Relaxed structures: Fm-3m Pd(111) on I-42d CuAlTe2(110)

15 cells of Pd(111) on 2 of CuAlTe2(110), with [1-32] along [1-11]; the film is strained by +2.6% and +0.6% in the plane and −1.3% along its normal. The learned potential PET-MAD placed the film on the substrate, for up to three pairs of terminations. DFT then relaxed up to 6 Å on each side of the interface, with the rest of the substrate held and the rest of the film rigid, and the same atoms of each slab alone.

The interface (Al18Cu18Pd90Te36), relaxed in r2SCAN+rVV10:
162
Lattice="7.3394 0 0 2.5272 13.8676 0 0 0 44.8" pbc="T T F"
Te 7.248 2.566 7.173
Te 4.842 9.5 7.173
Te 2.344 6.087 7.515
Te 7.277 13.021 7.515
Cu 6.935 0.307 8.214
Cu 4.529 7.241 8.214
Al 1.873 3.648 8.306
Al 6.806 10.581 8.306
Cu 6.497 3.397 9.467
Cu 4.091 10.33 9.467
Al 3.651 0.074 9.679
Te 3.84 2.682 9.704
Te 6.152 5.999 9.688
Al 8.584 7.007 9.679
Te 8.774 9.615 9.704
Te 3.746 12.933 9.688
Cu 2.492 3.472 11.749
Cu 7.425 10.406 11.749
Te 7.397 2.599 11.766
Te 2.444 6.05 11.838
Al 4.923 6.899 11.809
Te 4.991 9.533 11.766
Te 7.377 12.984 11.838
Al 9.856 13.833 11.809
Cu 3.67 0 13.926
Te 3.663 2.569 13.888
Al 6.136 3.467 13.926
Cu 1.264 6.934 13.926
Te 8.596 9.503 13.888
Al 3.73 10.401 13.926
Te 6.173 6.098 13.963
Te 3.767 13.032 13.963
Te 2.504 6.098 16.015
Te 7.437 13.032 16.015
Cu 0 0 16.053
Te 7.333 2.569 16.091
Al 2.467 3.467 16.053
Cu 4.933 6.934 16.053
Te 4.926 9.503 16.091
Al 7.4 10.401 16.053
Te 6.13 6.036 18.143
Te 3.724 12.97 18.143
Al 3.67 0 18.18
Te 3.707 2.631 18.218
Cu 6.136 3.467 18.18
Al 1.264 6.934 18.18
Te 8.64 9.565 18.218
Cu 3.73 10.401 18.18
Te 7.386 2.602 20.246
Cu 2.466 3.438 20.303
Te 2.503 6 20.294
Al 4.954 6.964 20.303
Te 4.957 9.59 20.28
Cu 7.364 10.427 20.261
Al 2.53 13.84 20.335
Te 7.368 12.979 20.361
Cu 8.613 7.029 22.246
Te 8.605 9.562 22.335
Cu 3.562 0.035 22.38
Te 3.629 2.579 22.404
Al 6.081 3.434 22.363
Te 6.25 6.062 22.417
Al 3.733 10.379 22.493
Te 3.675 13.034 22.581
Te 2.508 6.185 24.349
Te 5.191 9.316 24.441
Te 7.475 2.687 24.47
Cu 7.138 0.063 24.586
Cu 5.04 6.589 24.552
Te 7.105 13.107 24.618
Al 2.835 3.549 24.753
Al 7.984 9.946 24.857
Pd 5.93 3.259 26.515
Pd 3.881 5.07 26.472
Pd 5.342 13.38 26.537
Pd 5.503 0.535 26.622
Pd 0.775 1.308 26.646
Pd 3.36 2.231 26.62
Pd 1.24 4.165 26.571
Pd 6.482 5.984 26.591
Pd 1.683 6.96 26.622
Pd 4.32 7.854 26.604
Pd 6.939 8.702 26.627
Pd 2.289 9.69 26.569
Pd 4.861 10.661 26.601
Pd 7.493 11.511 26.604
Pd 2.749 12.421 26.593
Pd 3.891 0.748 28.84
Pd 6.497 1.707 28.825
Pd 1.785 2.623 28.844
Pd 4.412 3.576 28.763
Pd 7.007 4.459 28.832
Pd 2.281 5.379 28.805
Pd 4.888 6.319 28.811
Pd 2.771 8.168 28.847
Pd 8.018 10.026 28.821
Pd 3.291 10.942 28.834
Pd 5.899 11.857 28.836
Pd 8.536 12.796 28.847
Pd 3.821 13.701 28.809
Pd 7.511 7.234 28.855
Pd 5.382 9.083 28.851
Pd 7.044 0.183 31.036
Pd 2.318 1.091 31.028
Pd 4.927 2.036 31.015
Pd 7.55 2.948 31.035
Pd 2.83 3.867 31.019
Pd 5.432 4.797 31.023
Pd 8.057 5.711 31.035
Pd 3.327 6.634 31.021
Pd 5.934 7.562 31.047
Pd 8.551 8.492 31.036
Pd 3.825 9.419 31.04
Pd 6.444 10.336 31.028
Pd 9.059 11.261 31.038
Pd 4.333 12.198 31.036
Pd 6.961 13.107 31.044
Pd 5.468 0.484 33.224
Pd 0.744 1.408 33.224
Pd 3.359 2.333 33.224
Pd 5.974 3.257 33.224
Pd 1.249 4.182 33.224
Pd 3.864 5.106 33.224
Pd 6.479 6.031 33.224
Pd 1.755 6.955 33.224
Pd 4.37 7.88 33.224
Pd 6.985 8.805 33.224
Pd 2.26 9.729 33.224
Pd 4.875 10.653 33.224
Pd 7.49 11.578 33.224
Pd 2.766 12.502 33.224
Pd 5.381 13.427 33.224
Pd 3.888 0.798 35.417
Pd 6.503 1.723 35.417
Pd 1.779 2.647 35.417
Pd 4.394 3.572 35.417
Pd 7.009 4.496 35.417
Pd 2.284 5.421 35.417
Pd 4.899 6.345 35.417
Pd 7.514 7.27 35.417
Pd 2.79 8.194 35.417
Pd 5.405 9.119 35.417
Pd 8.02 10.043 35.417
Pd 3.295 10.968 35.417
Pd 5.91 11.892 35.417
Pd 8.525 12.817 35.417
Pd 3.801 13.741 35.417
Pd 7.034 0.191 37.637
Pd 2.31 1.115 37.637
Pd 4.925 2.04 37.637
Pd 7.54 2.964 37.637
Pd 2.815 3.889 37.637
Pd 5.43 4.813 37.637
Pd 8.045 5.738 37.637
Pd 3.321 6.662 37.637
Pd 5.936 7.587 37.637
Pd 8.551 8.511 37.637
Pd 3.826 9.436 37.637
Pd 6.441 10.36 37.637
Pd 9.056 11.285 37.637
Pd 4.332 12.209 37.637
Pd 6.947 13.134 37.637

The strained slab of Fm-3m Pd(111) alone (Pd90), relaxed in r2SCAN+rVV10:
90
Lattice="7.3394 0 0 2.5272 13.8676 0 0 0 25.6" pbc="T T F"
Pd 5.494 0.431 7.295
Pd 0.77 1.354 7.296
Pd 3.385 2.278 7.296
Pd 6.001 3.204 7.295
Pd 1.276 4.128 7.293
Pd 3.89 5.052 7.293
Pd 6.505 5.975 7.294
Pd 1.779 6.902 7.294
Pd 4.392 7.826 7.294
Pd 7.006 8.751 7.295
Pd 2.284 9.675 7.295
Pd 4.899 10.6 7.294
Pd 7.515 11.524 7.294
Pd 2.79 12.449 7.296
Pd 5.406 13.372 7.296
Pd 3.897 0.762 9.516
Pd 6.512 1.687 9.515
Pd 1.788 2.611 9.515
Pd 4.404 3.537 9.514
Pd 7.019 4.46 9.516
Pd 2.295 5.384 9.513
Pd 4.91 6.309 9.513
Pd 7.523 7.233 9.514
Pd 2.796 8.157 9.514
Pd 5.411 9.081 9.514
Pd 8.028 10.007 9.514
Pd 3.304 10.931 9.514
Pd 5.919 11.854 9.514
Pd 8.533 12.781 9.514
Pd 3.81 13.704 9.515
Pd 7.029 0.166 11.704
Pd 2.305 1.091 11.703
Pd 4.921 2.016 11.704
Pd 7.536 2.941 11.704
Pd 2.811 3.866 11.704
Pd 5.425 4.79 11.704
Pd 8.042 5.715 11.704
Pd 3.318 6.638 11.703
Pd 5.933 7.564 11.703
Pd 8.548 8.489 11.703
Pd 3.82 9.411 11.703
Pd 6.436 10.336 11.703
Pd 9.052 11.261 11.703
Pd 4.327 12.184 11.703
Pd 6.941 13.109 11.703
Pd 5.441 0.493 13.895
Pd 0.717 1.418 13.895
Pd 3.332 2.342 13.895
Pd 5.947 3.267 13.895
Pd 1.222 4.191 13.895
Pd 3.837 5.116 13.895
Pd 6.452 6.04 13.895
Pd 1.728 6.965 13.895
Pd 4.343 7.89 13.895
Pd 6.958 8.814 13.895
Pd 2.233 9.739 13.895
Pd 4.848 10.663 13.895
Pd 7.463 11.588 13.895
Pd 2.739 12.512 13.895
Pd 5.353 13.437 13.895
Pd 3.861 0.808 16.087
Pd 6.476 1.732 16.087
Pd 1.752 2.657 16.087
Pd 4.366 3.581 16.087
Pd 6.981 4.506 16.087
Pd 2.257 5.43 16.087
Pd 4.872 6.355 16.087
Pd 7.487 7.279 16.087
Pd 2.762 8.204 16.087
Pd 5.377 9.128 16.087
Pd 7.992 10.053 16.087
Pd 3.268 10.977 16.087
Pd 5.883 11.902 16.087
Pd 8.498 12.826 16.087
Pd 3.773 13.751 16.087
Pd 7.007 0.2 18.307
Pd 2.283 1.125 18.307
Pd 4.898 2.049 18.307
Pd 7.513 2.974 18.307
Pd 2.788 3.898 18.307
Pd 5.403 4.823 18.307
Pd 8.018 5.747 18.307
Pd 3.294 6.672 18.307
Pd 5.909 7.596 18.307
Pd 8.523 8.521 18.307
Pd 3.799 9.445 18.307
Pd 6.414 10.37 18.307
Pd 9.029 11.294 18.307
Pd 4.304 12.219 18.307
Pd 6.919 13.143 18.307
